Relaxed structures from a DFT study of the etch step *Al + *NH2 + HF(g) + HF(g) → *Al-F + HF(g) + NH3(g) (HF turning NH2 into NH3, with a second HF as the proton's relay) on AlN(0001), with NH2 on three in four of the top Al atoms and NH3 on the rest

They can include metastable forms, forms that only their symmetry keeps from distorting, and reference structures, such as a clean host or a free molecule. Many lattices were held, and may come from another functional. Learned potentials proposed many of the starting structures, and made any amorphous part.

A slab (48 Al, 2 F, 38 H and 60 N atoms), relaxed in r2SCAN+rVV10 with the first 57 atoms held:
148
Lattice="10.7517 0 0 -5.3759 9.3113 0 0 0 30" pbc="T T F"
H 1.787 0.009 6
H -0.886 1.552 6
H 1.786 3.095 6
H 7.163 3.113 6
H 4.49 4.656 6
H 1.787 6.216 6
H 7.163 6.199 6
H -0.885 7.759 6
H 1.787 9.303 6
N 7.169 0.002 7.022
N 4.48 1.552 7.023
N 9.854 1.552 7.022
N 1.793 3.106 7.022
N 7.169 3.103 7.022
N -0.896 4.656 7.023
N 4.478 4.656 7.022
N -3.583 6.209 7.023
N 1.793 6.206 7.022
N -0.897 7.76 7.023
N 4.48 7.759 7.023
N -3.583 9.31 7.023
Al 3.621 0.063 7.587
Al 0.896 1.552 7.617
Al 6.199 1.552 7.587
Al 3.62 3.041 7.587
Al -1.755 3.167 7.587
Al 0.823 4.656 7.587
Al 6.272 4.656 7.617
Al -1.755 6.144 7.587
Al 3.62 6.271 7.587
Al 0.896 7.76 7.617
Al 6.199 7.759 7.587
Al 3.621 9.248 7.587
N 3.584 0 9.482
N 8.96 0 9.482
N 0.896 1.552 9.482
N 6.272 1.552 9.482
N -1.792 3.104 9.482
N 3.584 3.104 9.482
N 0.896 4.656 9.482
N 6.272 4.656 9.482
N -1.792 6.207 9.482
N 3.584 6.207 9.482
N -4.48 7.759 9.482
N 0.896 7.759 9.482
Al 1.792 0 10.07
Al 7.168 0 10.07
Al -0.896 1.552 10.07
Al 4.48 1.552 10.07
Al 1.792 3.104 10.07
Al 7.168 3.104 10.07
Al -0.896 4.656 10.07
Al 4.48 4.656 10.07
Al -3.584 6.207 10.07
Al 1.792 6.207 10.07
Al -0.896 7.759 10.07
Al 4.48 7.759 10.07
N 1.792 0.007 11.947
N -0.89 1.552 11.95
N 7.163 3.107 11.949
N 4.484 4.655 11.949
N 7.164 6.204 11.948
N -0.893 7.757 11.944
N 1.792 9.306 11.945
N 4.479 1.552 11.956
N 1.79 3.101 11.95
N -0.897 4.654 11.953
N 1.791 6.207 11.958
N 4.482 7.764 11.954
Al 8.958 0.007 12.566
Al 6.278 1.548 12.558
Al 0.899 1.553 12.585
Al 3.58 3.108 12.566
Al 8.955 3.099 12.558
Al 0.893 4.646 12.561
Al 6.271 4.656 12.581
Al -1.795 6.21 12.561
Al 3.594 6.207 12.553
Al -4.472 7.764 12.558
Al 0.892 7.765 12.565
Al -1.793 9.304 12.557
N 8.956 0.008 14.448
N 6.279 1.535 14.435
N 3.58 3.107 14.448
N 8.95 3.098 14.432
N -1.794 6.21 14.435
N 3.595 6.212 14.438
N -4.471 7.77 14.435
N 0.895 7.756 14.441
N -1.787 9.301 14.433
N 0.904 1.558 14.459
N 0.887 4.651 14.456
N 6.268 4.656 14.458
Al 4.487 1.547 14.964
Al -0.914 4.646 15.003
Al 1.789 6.205 14.963
Al 4.488 7.773 14.987
Al 1.804 0.011 15.068
Al -0.893 1.561 15.074
Al 1.787 3.108 15.112
Al 7.161 3.096 15.067
Al 4.487 4.649 15.088
Al 7.161 6.21 15.065
Al -0.891 7.758 15.078
Al 1.794 9.299 15.092
N 1.912 0.118 16.923
N -0.821 1.52 16.926
N 4.472 1.538 16.903
N 7.181 3.142 16.92
N 1.801 3.151 16.936
N 4.431 4.609 16.93
N -1.117 4.718 16.918
N 1.956 6.256 16.866
N 7.026 6.267 16.92
N -0.909 7.756 16.907
N 4.66 7.863 16.924
N 1.898 9.206 16.928
H 2.882 5.835 17.047
H -1.972 4.158 17.143
H -1.313 5.7 17.15
H 1.983 7.256 17.126
H 3.591 1.064 17.193
H -0.039 2.113 17.213
H 5.536 7.331 17.158
H 4.756 8.874 17.156
H 1.111 0.595 17.325
H 5.277 1.033 17.272
H 7.229 2.221 17.347
H 4.495 2.501 17.251
H 6.32 3.553 17.274
H -2.932 6.747 17.339
H 8.072 0.239 17.444
H 9.137 1.901 17.429
H 3.634 4.178 17.391
H 7.023 5.354 17.364
H -1.524 8.388 17.401
H -3.429 8.547 17.421
H 2.037 2.318 17.458
H 3.903 7.515 17.5
H 1.479 3.837 17.61
H -0.379 4.461 17.585
H 4.979 5.167 17.57
H 1.333 5.78 17.553
H -0.21 7.472 17.584
H 1.19 8.912 17.589
F 0.722 5.051 18.867
H 0.728 6.327 19.255
F 0.771 7.34 19.323

A slab (48 Al, 2 F, 38 H and 60 N atoms), relaxed in r2SCAN+rVV10 with the first 57 atoms held:
148
Lattice="10.7517 0 0 -5.3759 9.3113 0 0 0 30" pbc="T T F"
H 1.787 0.009 6
H -0.886 1.552 6
H 1.786 3.095 6
H 7.163 3.113 6
H 4.49 4.656 6
H 1.787 6.216 6
H 7.163 6.199 6
H -0.885 7.759 6
H 1.787 9.303 6
N 7.169 0.002 7.022
N 4.48 1.552 7.023
N 9.854 1.552 7.022
N 1.793 3.106 7.022
N 7.169 3.103 7.022
N -0.896 4.656 7.023
N 4.478 4.656 7.022
N -3.583 6.209 7.023
N 1.793 6.206 7.022
N -0.897 7.76 7.023
N 4.48 7.759 7.023
N -3.583 9.31 7.023
Al 3.621 0.063 7.587
Al 0.896 1.552 7.617
Al 6.199 1.552 7.587
Al 3.62 3.041 7.587
Al -1.755 3.167 7.587
Al 0.823 4.656 7.587
Al 6.272 4.656 7.617
Al -1.755 6.144 7.587
Al 3.62 6.271 7.587
Al 0.896 7.76 7.617
Al 6.199 7.759 7.587
Al 3.621 9.248 7.587
N 3.584 0 9.482
N 8.96 0 9.482
N 0.896 1.552 9.482
N 6.272 1.552 9.482
N -1.792 3.104 9.482
N 3.584 3.104 9.482
N 0.896 4.656 9.482
N 6.272 4.656 9.482
N -1.792 6.207 9.482
N 3.584 6.207 9.482
N -4.48 7.759 9.482
N 0.896 7.759 9.482
Al 1.792 0 10.07
Al 7.168 0 10.07
Al -0.896 1.552 10.07
Al 4.48 1.552 10.07
Al 1.792 3.104 10.07
Al 7.168 3.104 10.07
Al -0.896 4.656 10.07
Al 4.48 4.656 10.07
Al -3.584 6.207 10.07
Al 1.792 6.207 10.07
Al -0.896 7.759 10.07
Al 4.48 7.759 10.07
N 1.791 0.007 11.947
N -0.889 1.552 11.948
N 7.162 3.108 11.949
N 7.167 6.204 11.949
N -0.893 7.759 11.943
N 1.793 9.307 11.944
N 4.479 1.554 11.954
N 1.79 3.103 11.952
N -0.897 4.654 11.954
N 4.484 4.657 11.95
N 1.791 6.206 11.956
N 4.483 7.761 11.955
Al 8.96 0.006 12.561
Al 6.277 1.548 12.554
Al 0.899 1.554 12.584
Al 3.581 3.11 12.566
Al 8.955 3.097 12.558
Al 0.893 4.649 12.563
Al 6.271 4.658 12.583
Al -1.792 6.212 12.562
Al 3.589 6.206 12.558
Al -4.47 7.763 12.558
Al 0.892 7.763 12.564
Al -1.793 9.306 12.556
N 8.964 0.004 14.44
N 6.277 1.534 14.432
N 3.581 3.112 14.447
N 8.948 3.092 14.432
N -1.787 6.215 14.439
N 3.585 6.212 14.447
N -4.466 7.767 14.435
N 0.896 7.757 14.436
N -1.788 9.308 14.431
N 0.903 1.56 14.46
N 0.882 4.655 14.458
N 6.268 4.661 14.462
Al 4.485 1.55 14.965
Al -0.924 4.651 14.997
Al 1.779 6.208 14.983
Al 4.493 7.768 14.984
Al 1.805 0.012 15.068
Al -0.891 1.554 15.073
Al 1.788 3.112 15.101
Al 7.155 3.093 15.062
Al 4.485 4.655 15.093
Al -3.578 6.21 15.073
Al -0.889 7.77 15.084
Al 1.803 9.3 15.075
N 1.909 0.119 16.922
N 9.909 1.456 16.928
N 4.44 1.567 16.901
N 7.158 3.135 16.914
N 1.809 3.189 16.926
N -1.096 4.527 16.906
N 4.441 4.614 16.936
N 1.903 6.307 16.899
N 7.103 6.272 16.929
N 4.683 7.837 16.917
N -0.844 7.904 16.901
N 1.9 9.156 16.909
H 2.049 7.334 17.046
H -2.045 4.112 17.095
H 5.585 7.35 17.147
H 3.545 1.109 17.18
H 4.478 2.532 17.243
H 2.756 5.797 17.154
H 4.724 8.852 17.159
H 1.104 0.567 17.344
H 5.215 1.037 17.292
H -0.054 1.979 17.306
H 6.299 3.556 17.262
H -0.448 3.851 17.312
H -2.802 6.695 17.308
H 9.114 1.819 17.441
H 7.213 2.224 17.357
H 3.633 4.194 17.389
H 7.044 5.368 17.387
H -3.409 8.536 17.398
H -1.542 8.458 17.373
H 1.07 8.91 17.439
H 7.996 0.227 17.504
H 1.99 2.37 17.492
H -0.971 5.356 17.498
H 3.951 7.427 17.484
H 1.428 3.876 17.56
H 4.978 5.181 17.577
H 1.166 6.065 17.607
H -0.449 7.279 17.6
F 0.132 6.003 18.821
H 0.184 4.729 19.261
F 0.237 3.731 19.384

A slab (48 Al, 2 F, 38 H and 60 N atoms), relaxed in r2SCAN+rVV10 with the first 57 atoms held:
148
Lattice="10.7517 0 0 -5.3759 9.3113 0 0 0 30" pbc="T T F"
H 1.787 0.009 6
H -0.886 1.552 6
H 1.786 3.095 6
H 7.163 3.113 6
H 4.49 4.656 6
H 1.787 6.216 6
H 7.163 6.199 6
H -0.885 7.759 6
H 1.787 9.303 6
N 7.169 0.002 7.022
N 4.48 1.552 7.023
N 9.854 1.552 7.022
N 1.793 3.106 7.022
N 7.169 3.103 7.022
N -0.896 4.656 7.023
N 4.478 4.656 7.022
N -3.583 6.209 7.023
N 1.793 6.206 7.022
N -0.897 7.76 7.023
N 4.48 7.759 7.023
N -3.583 9.31 7.023
Al 3.621 0.063 7.587
Al 0.896 1.552 7.617
Al 6.199 1.552 7.587
Al 3.62 3.041 7.587
Al -1.755 3.167 7.587
Al 0.823 4.656 7.587
Al 6.272 4.656 7.617
Al -1.755 6.144 7.587
Al 3.62 6.271 7.587
Al 0.896 7.76 7.617
Al 6.199 7.759 7.587
Al 3.621 9.248 7.587
N 3.584 0 9.482
N 8.96 0 9.482
N 0.896 1.552 9.482
N 6.272 1.552 9.482
N -1.792 3.104 9.482
N 3.584 3.104 9.482
N 0.896 4.656 9.482
N 6.272 4.656 9.482
N -1.792 6.207 9.482
N 3.584 6.207 9.482
N -4.48 7.759 9.482
N 0.896 7.759 9.482
Al 1.792 0 10.07
Al 7.168 0 10.07
Al -0.896 1.552 10.07
Al 4.48 1.552 10.07
Al 1.792 3.104 10.07
Al 7.168 3.104 10.07
Al -0.896 4.656 10.07
Al 4.48 4.656 10.07
Al -3.584 6.207 10.07
Al 1.792 6.207 10.07
Al -0.896 7.759 10.07
Al 4.48 7.759 10.07
N 1.79 0.007 11.947
N -0.89 1.552 11.949
N 7.162 3.108 11.95
N 7.166 6.204 11.949
N -0.893 7.759 11.943
N 1.793 9.307 11.944
N 4.479 1.554 11.954
N 1.789 3.103 11.952
N -0.898 4.654 11.955
N 4.484 4.657 11.951
N 1.79 6.207 11.956
N 4.482 7.761 11.955
Al 8.96 0.006 12.561
Al 6.276 1.548 12.555
Al 0.898 1.554 12.584
Al 3.58 3.111 12.566
Al 8.954 3.097 12.559
Al 0.892 4.649 12.563
Al 6.271 4.658 12.584
Al -1.793 6.212 12.562
Al 3.589 6.206 12.558
Al -4.47 7.763 12.559
Al 0.892 7.764 12.564
Al -1.794 9.307 12.556
N 8.963 0.004 14.44
N 6.277 1.535 14.432
N 3.58 3.112 14.448
N 8.948 3.093 14.434
N -1.788 6.216 14.439
N 3.584 6.212 14.447
N -4.467 7.766 14.436
N 0.895 7.758 14.436
N -1.79 9.309 14.43
N 0.902 1.56 14.461
N 0.882 4.655 14.459
N 6.267 4.661 14.463
Al 4.484 1.55 14.965
Al -0.924 4.653 14.999
Al 1.778 6.208 14.982
Al 4.491 7.768 14.986
Al 1.803 0.012 15.069
Al -0.892 1.553 15.075
Al 1.787 3.112 15.102
Al 7.155 3.094 15.064
Al 4.484 4.654 15.093
Al -3.579 6.21 15.074
Al -0.89 7.771 15.084
Al 1.801 9.3 15.075
N 1.906 0.12 16.923
N 9.903 1.452 16.93
N 4.44 1.566 16.901
N 7.16 3.134 16.917
N 1.793 3.183 16.928
N -1.08 4.523 16.911
N 4.442 4.613 16.937
N 1.902 6.309 16.898
N 7.106 6.269 16.93
N 4.679 7.835 16.921
N -0.846 7.909 16.899
N 1.899 9.156 16.909
H 2.051 7.337 17.042
H -2.023 4.106 17.109
H 3.543 1.112 17.18
H 4.484 2.529 17.244
H 2.754 5.798 17.153
H 5.582 7.351 17.151
H 4.718 8.85 17.163
H 1.1 0.565 17.346
H 5.212 1.03 17.289
H -0.06 1.974 17.308
H 6.303 3.559 17.265
H -0.418 3.845 17.291
H -2.8 6.694 17.307
H 9.106 1.821 17.437
H 7.206 2.22 17.356
H 3.638 4.194 17.397
H 7.05 5.366 17.388
H -3.409 8.537 17.398
H -1.549 8.462 17.368
H 1.07 8.908 17.44
H 7.995 0.227 17.503
H 1.98 2.368 17.496
H -0.946 5.345 17.512
H 3.948 7.424 17.488
H 1.459 3.888 17.567
H 4.978 5.186 17.574
H 1.164 6.076 17.608
H -0.456 7.284 17.6
F 0.13 6.03 18.821
H 0.22 4.759 19.284
F 0.306 3.769 19.423

A slab (48 Al, 2 F, 38 H and 60 N atoms), relaxed in r2SCAN+rVV10 with the first 57 atoms held:
148
Lattice="10.7517 0 0 -5.3759 9.3113 0 0 0 30" pbc="T T F"
H 1.787 0.009 6
H -0.886 1.552 6
H 1.786 3.095 6
H 7.163 3.113 6
H 4.49 4.656 6
H 1.787 6.216 6
H 7.163 6.199 6
H -0.885 7.759 6
H 1.787 9.303 6
N 7.169 0.002 7.022
N 4.48 1.552 7.023
N 9.854 1.552 7.022
N 1.793 3.106 7.022
N 7.169 3.103 7.022
N -0.896 4.656 7.023
N 4.478 4.656 7.022
N -3.583 6.209 7.023
N 1.793 6.206 7.022
N -0.897 7.76 7.023
N 4.48 7.759 7.023
N -3.583 9.31 7.023
Al 3.621 0.063 7.587
Al 0.896 1.552 7.617
Al 6.199 1.552 7.587
Al 3.62 3.041 7.587
Al -1.755 3.167 7.587
Al 0.823 4.656 7.587
Al 6.272 4.656 7.617
Al -1.755 6.144 7.587
Al 3.62 6.271 7.587
Al 0.896 7.76 7.617
Al 6.199 7.759 7.587
Al 3.621 9.248 7.587
N 3.584 0 9.482
N 8.96 0 9.482
N 0.896 1.552 9.482
N 6.272 1.552 9.482
N -1.792 3.104 9.482
N 3.584 3.104 9.482
N 0.896 4.656 9.482
N 6.272 4.656 9.482
N -1.792 6.207 9.482
N 3.584 6.207 9.482
N -4.48 7.759 9.482
N 0.896 7.759 9.482
Al 1.792 0 10.07
Al 7.168 0 10.07
Al -0.896 1.552 10.07
Al 4.48 1.552 10.07
Al 1.792 3.104 10.07
Al 7.168 3.104 10.07
Al -0.896 4.656 10.07
Al 4.48 4.656 10.07
Al -3.584 6.207 10.07
Al 1.792 6.207 10.07
Al -0.896 7.759 10.07
Al 4.48 7.759 10.07
N 1.792 0.004 11.947
N -0.892 1.557 11.949
N 1.79 3.099 11.944
N -0.891 7.755 11.948
N 1.791 9.302 11.943
N 4.477 1.551 11.954
N 7.165 3.11 11.95
N -0.896 4.662 11.951
N 4.48 4.661 11.955
N -3.583 6.205 11.952
N 1.788 6.209 11.954
N 4.48 7.757 11.959
Al 8.958 0.007 12.547
Al 6.277 1.545 12.539
Al 0.899 1.554 12.569
Al -1.788 3.116 12.566
Al 3.577 3.109 12.555
Al 0.894 4.651 12.564
Al 6.271 4.661 12.573
Al -1.789 6.211 12.585
Al 3.571 6.207 12.576
Al -4.471 7.761 12.556
Al 0.891 7.757 12.587
Al -1.79 9.295 12.562
N 8.96 0.01 14.427
N 6.276 1.531 14.414
N 0.897 1.556 14.446
N -1.795 3.122 14.441
N 3.578 3.108 14.443
N 0.898 4.628 14.433
N -4.469 7.77 14.439
N -1.786 9.297 14.438
N 6.265 4.659 14.458
N -1.806 6.218 14.463
N 3.563 6.213 14.471
N 0.897 7.77 14.459
Al 4.484 1.542 14.94
Al -0.901 1.566 15.035
Al 7.156 3.088 15.025
Al 4.486 7.774 14.971
Al 1.802 9.301 15.043
Al 1.808 0.018 15.055
Al 1.778 3.107 15.061
Al -0.892 4.694 15.112
Al 4.479 4.653 15.059
Al -3.586 6.21 15.058
Al 1.714 6.195 15.113
Al -0.883 7.743 15.167
F 0.104 6.093 16.292
N 1.85 0.246 16.915
N 9.879 1.448 16.901
N 4.392 1.67 16.876
N 7.098 2.971 16.89
N 1.611 3.25 16.907
N 4.546 4.585 16.928
N 7.09 6.286 16.93
N 4.745 7.957 16.906
N 1.865 9.119 16.898
N -1.342 4.316 17.008
H 3.336 6.047 17.026
N 2.379 6.396 16.98
N -1.045 8.162 16.964
H 3.444 1.325 17.134
H 8.564 3.685 17.125
H 2.29 7.454 17.053
H 5.633 7.458 17.133
H 4.808 8.998 17.065
H 6.989 2.01 17.199
H -0.148 2.086 17.231
H 4.535 2.647 17.155
H 1.021 0.72 17.253
H 5.068 1.062 17.327
H 6.309 3.486 17.268
H -2.856 6.809 17.276
H -1.724 8.83 17.282
H 9.033 1.756 17.365
H 1.625 4.15 17.361
H 7.095 5.403 17.428
H 0.977 8.907 17.351
H 7.881 0.252 17.54
H -0.525 3.911 17.459
H 3.74 4.31 17.475
H -1.572 5.169 17.502
H 5.147 5.189 17.477
H -3.489 8.704 17.46
H 1.943 2.559 17.567
H 4.04 7.646 17.557
H 0.109 6.02 17.777
H 1.879 6.029 17.782
H -0.775 7.605 17.759
F 0.199 5.958 18.739

A slab (48 Al, 2 F, 38 H and 60 N atoms), relaxed in r2SCAN+rVV10 with the first 57 atoms held:
148
Lattice="10.7517 0 0 -5.3759 9.3113 0 0 0 30" pbc="T T F"
H 1.787 0.009 6
H -0.886 1.552 6
H 1.786 3.095 6
H 7.163 3.113 6
H 4.49 4.656 6
H 1.787 6.216 6
H 7.163 6.199 6
H -0.885 7.759 6
H 1.787 9.303 6
N 7.169 0.002 7.022
N 4.48 1.552 7.023
N 9.854 1.552 7.022
N 1.793 3.106 7.022
N 7.169 3.103 7.022
N -0.896 4.656 7.023
N 4.478 4.656 7.022
N -3.583 6.209 7.023
N 1.793 6.206 7.022
N -0.897 7.76 7.023
N 4.48 7.759 7.023
N -3.583 9.31 7.023
Al 3.621 0.063 7.587
Al 0.896 1.552 7.617
Al 6.199 1.552 7.587
Al 3.62 3.041 7.587
Al -1.755 3.167 7.587
Al 0.823 4.656 7.587
Al 6.272 4.656 7.617
Al -1.755 6.144 7.587
Al 3.62 6.271 7.587
Al 0.896 7.76 7.617
Al 6.199 7.759 7.587
Al 3.621 9.248 7.587
N 3.584 0 9.482
N 8.96 0 9.482
N 0.896 1.552 9.482
N 6.272 1.552 9.482
N -1.792 3.104 9.482
N 3.584 3.104 9.482
N 0.896 4.656 9.482
N 6.272 4.656 9.482
N -1.792 6.207 9.482
N 3.584 6.207 9.482
N -4.48 7.759 9.482
N 0.896 7.759 9.482
Al 1.792 0 10.07
Al 7.168 0 10.07
Al -0.896 1.552 10.07
Al 4.48 1.552 10.07
Al 1.792 3.104 10.07
Al 7.168 3.104 10.07
Al -0.896 4.656 10.07
Al 4.48 4.656 10.07
Al -3.584 6.207 10.07
Al 1.792 6.207 10.07
Al -0.896 7.759 10.07
Al 4.48 7.759 10.07
N 1.79 0.008 11.945
N 1.786 3.104 11.949
N 7.17 3.11 11.95
N 7.161 6.204 11.945
N -0.889 7.756 11.944
N -0.893 1.549 11.951
N 4.481 1.554 11.956
N -0.895 4.654 11.956
N 4.483 4.652 11.95
N 1.795 6.213 11.951
N 4.478 7.759 11.958
N 1.788 9.31 11.951
Al -1.792 9.303 12.545
Al 8.954 0.003 12.567
Al 0.895 1.555 12.581
Al 6.28 1.557 12.56
Al 3.575 3.108 12.56
Al 8.961 3.097 12.566
Al 0.902 4.663 12.565
Al 6.271 4.655 12.581
Al -1.799 6.21 12.55
Al 3.586 6.199 12.568
Al -4.474 7.763 12.553
Al 0.898 7.758 12.581
N 6.275 1.567 14.442
N -1.781 3.096 14.449
N 3.563 3.098 14.444
N 0.902 4.677 14.448
N -1.806 6.212 14.423
N -4.47 7.771 14.429
N -1.789 9.298 14.418
N 0.896 1.555 14.459
N 6.271 4.656 14.458
N 3.6 6.191 14.454
N 0.897 7.759 14.459
N 3.571 9.308 14.452
Al 4.474 1.545 14.943
Al -0.899 4.666 14.972
Al 4.488 7.758 14.976
Al 1.804 0.007 15.054
Al 7.153 0.005 15.081
Al 9.858 1.538 15.089
Al 1.768 3.113 15.081
Al 7.18 3.116 15.084
Al 4.488 4.628 15.082
Al 1.809 6.226 15.09
Al 7.159 6.215 15.063
Al -0.898 7.748 15.055
N 1.927 0.122 16.918
N 6.97 0.106 16.923
N 4.444 1.434 16.894
N 9.918 1.398 16.932
N 1.598 3.191 16.921
N 7.307 3.214 16.925
N 4.537 4.399 16.922
N -0.935 4.765 16.899
N 7.027 6.232 16.922
N 1.963 6.35 16.92
N -0.86 7.624 16.91
N 4.59 7.772 16.903
H 5.301 0.849 17.068
H 3.51 0.97 17.094
H 1.095 0.611 17.25
H 4.54 2.407 17.223
H -1.837 4.389 17.219
H 7.051 5.261 17.236
H -0.857 5.776 17.163
H 5.412 7.191 17.182
H 4.729 8.748 17.203
H -0.167 4.207 17.283
H 3.71 7.411 17.287
H -0.022 8.067 17.274
H 7.23 0.979 17.362
H -0.289 2.09 17.434
H 8.01 2.675 17.411
H 1.76 4.095 17.351
H 3.659 4.182 17.377
H 2.672 5.803 17.391
H -2.947 6.66 17.413
H -1.62 8.064 17.414
H -3.488 8.542 17.402
H 9.112 1.127 17.477
H 1.937 2.463 17.537
H 6.467 3.294 17.484
H 5.056 5.046 17.504
H 1.901 8.642 17.501
H 1.212 6.527 17.573
H 4.514 0.771 18.727
F 4.615 0.403 19.588
F 1.06 7.812 19.63
H 0.398 8.476 19.657

A slab (48 Al, 2 F, 38 H and 60 N atoms), relaxed in r2SCAN+rVV10 with the first 57 atoms held:
148
Lattice="10.7517 0 0 -5.3759 9.3113 0 0 0 30" pbc="T T F"
H 1.787 0.009 6
H -0.886 1.552 6
H 1.786 3.095 6
H 7.163 3.113 6
H 4.49 4.656 6
H 1.787 6.216 6
H 7.163 6.199 6
H -0.885 7.759 6
H 1.787 9.303 6
N 7.169 0.002 7.022
N 4.48 1.552 7.023
N 9.854 1.552 7.022
N 1.793 3.106 7.022
N 7.169 3.103 7.022
N -0.896 4.656 7.023
N 4.478 4.656 7.022
N -3.583 6.209 7.023
N 1.793 6.206 7.022
N -0.897 7.76 7.023
N 4.48 7.759 7.023
N -3.583 9.31 7.023
Al 3.621 0.063 7.587
Al 0.896 1.552 7.617
Al 6.199 1.552 7.587
Al 3.62 3.041 7.587
Al -1.755 3.167 7.587
Al 0.823 4.656 7.587
Al 6.272 4.656 7.617
Al -1.755 6.144 7.587
Al 3.62 6.271 7.587
Al 0.896 7.76 7.617
Al 6.199 7.759 7.587
Al 3.621 9.248 7.587
N 3.584 0 9.482
N 8.96 0 9.482
N 0.896 1.552 9.482
N 6.272 1.552 9.482
N -1.792 3.104 9.482
N 3.584 3.104 9.482
N 0.896 4.656 9.482
N 6.272 4.656 9.482
N -1.792 6.207 9.482
N 3.584 6.207 9.482
N -4.48 7.759 9.482
N 0.896 7.759 9.482
Al 1.792 0 10.07
Al 7.168 0 10.07
Al -0.896 1.552 10.07
Al 4.48 1.552 10.07
Al 1.792 3.104 10.07
Al 7.168 3.104 10.07
Al -0.896 4.656 10.07
Al 4.48 4.656 10.07
Al -3.584 6.207 10.07
Al 1.792 6.207 10.07
Al -0.896 7.759 10.07
Al 4.48 7.759 10.07
N 1.793 0.007 11.948
N -0.891 1.547 11.949
N 1.784 3.103 11.948
N 7.171 3.112 11.947
N 4.484 4.652 11.948
N 1.795 6.214 11.949
N 7.16 6.207 11.949
N -0.891 7.753 11.947
N 1.786 9.309 11.948
N 4.48 1.552 11.956
N -0.896 4.655 11.958
N 4.48 7.759 11.96
Al 8.952 0.003 12.561
Al 0.895 1.553 12.58
Al 6.281 1.56 12.554
Al 3.573 3.108 12.554
Al 8.963 3.094 12.561
Al 0.903 4.663 12.562
Al 6.272 4.657 12.58
Al -1.802 6.209 12.56
Al 3.585 6.198 12.564
Al -4.473 7.765 12.561
Al 0.896 7.758 12.58
Al -1.79 9.3 12.552
N 6.281 1.575 14.433
N -1.778 3.087 14.442
N 3.561 3.098 14.434
N 0.904 4.676 14.442
N -1.815 6.204 14.441
N 3.597 6.189 14.448
N -4.471 7.781 14.444
N -1.777 9.294 14.429
N 3.563 9.308 14.444
N 0.896 1.552 14.457
N 6.271 4.656 14.457
N 0.895 7.76 14.457
Al 4.48 1.552 14.93
Al -0.895 4.656 14.962
Al 4.48 7.759 14.965
Al 1.813 0.017 15.07
Al 7.145 0.007 15.069
Al 9.86 1.529 15.082
Al 1.77 3.111 15.076
Al 7.187 3.121 15.076
Al 4.485 4.628 15.076
Al 1.807 6.224 15.088
Al 7.145 6.216 15.081
Al -0.893 7.737 15.075
N 6.917 0.106 16.908
N 1.995 0.178 16.911
N 9.938 1.351 16.924
N 4.489 1.515 16.88
N 1.597 3.182 16.917
N 7.336 3.251 16.916
N 4.543 4.392 16.916
N -0.882 4.665 16.887
N 6.946 6.252 16.922
N 1.954 6.362 16.922
N -0.863 7.555 16.907
N 4.481 7.774 16.889
H 5.326 0.887 17.041
H 3.537 1.116 17.079
H 4.619 2.514 17.138
H -0.125 4.043 17.205
H -1.799 4.331 17.212
H -0.713 5.638 17.185
H 5.226 7.137 17.208
H 3.552 7.451 17.202
H 4.66 8.743 17.195
H 1.148 0.383 17.43
H 7.233 0.947 17.374
H -0.216 2.006 17.416
H 7.994 2.658 17.403
H 1.798 4.06 17.378
H 3.678 4.241 17.417
H 5.126 5.043 17.432
H 7.224 5.418 17.427
H 2.604 5.795 17.447
H -1.683 7.274 17.425
H -2.84 8.792 17.405
H 9.121 1.148 17.483
H 1.932 2.41 17.481
H 6.496 3.369 17.47
H 1.151 6.57 17.502
H -3.569 7.072 17.462
H -0.267 8.123 17.492
H 1.778 8.614 17.479
H 4.574 1.064 18.671
F 4.646 0.753 19.563
F 0.868 7.999 19.647
H 0.307 8.751 19.693
